Relaxed surfaces of Al32P31As (Pm)

Miller indices refer to the conventional cell with roughly a = 6.4 Å, b = 3.9 Å, c = 53.9 Å, beta = 93.3°. A slab's termination, or an adsorbate's site, needn't be the most stable one. Unless it was free, the lattice is the bulk crystal's, which may come from another functional.

A (001) slab (32 Al, 1 As and 31 P atoms), relaxed in r2SCAN with the first 52 atoms held:
64
Lattice="3.8718 0 0 0 6.3683 0 0 0 65.527" pbc="T T F"
Al 0 0.499 11.465
P 0 2.879 11.555
P 0 6.061 13.707
Al 0 3.676 13.772
Al 1.936 0.491 14.835
P 1.936 2.875 14.878
Al 1.936 3.675 17.102
P 1.936 6.059 17.072
Al 0 0.489 18.191
P 0 2.873 18.211
Al 0 3.673 20.439
P 0 6.058 20.426
Al 1.936 0.489 21.541
P 1.936 2.873 21.551
Al 1.936 3.673 23.781
P 1.936 6.057 23.773
Al 0 0.489 24.887
P 0 2.873 24.894
Al 0 3.672 27.126
P 0 6.057 27.118
Al 1.936 0.491 28.228
P 1.936 2.874 28.241
Al 1.936 3.674 30.477
P 1.936 6.044 30.456
Al 0 0.502 31.523
P 0 2.886 31.56
P 0 0.24 33.887
Al 0 2.624 33.924
P 1.936 3.45 34.992
Al 1.936 5.82 34.971
P 1.936 0.253 37.206
Al 1.936 2.636 37.22
P 0 3.438 38.33
Al 0 5.822 38.321
P 0 0.254 40.553
Al 0 2.637 40.561
P 1.936 3.438 41.675
Al 1.936 5.822 41.666
P 1.936 0.254 43.896
Al 1.936 2.638 43.908
P 0 3.437 45.024
Al 0 5.821 45.006
P 0 0.254 47.234
Al 0 2.638 47.259
Al 1.936 5.82 48.342
P 1.936 3.436 48.381
P 1.936 0.252 50.564
Al 1.936 2.636 50.62
Al 0 5.818 51.667
P 0 3.433 51.752
P 0 0.248 53.881
Al 0 2.626 53.999
P 0 6.179 6.866
Al 0 4.045 7.572
Al 1.936 0.429 8.061
P 1.936 2.872 8.181
P 1.936 6.081 10.356
Al 1.936 3.697 10.452
Al 1.936 5.788 54.971
P 1.936 3.416 55.113
As 1.936 0.288 57.304
Al 1.936 2.779 57.435
Al 0 5.43 57.984
P 0 3.303 58.672
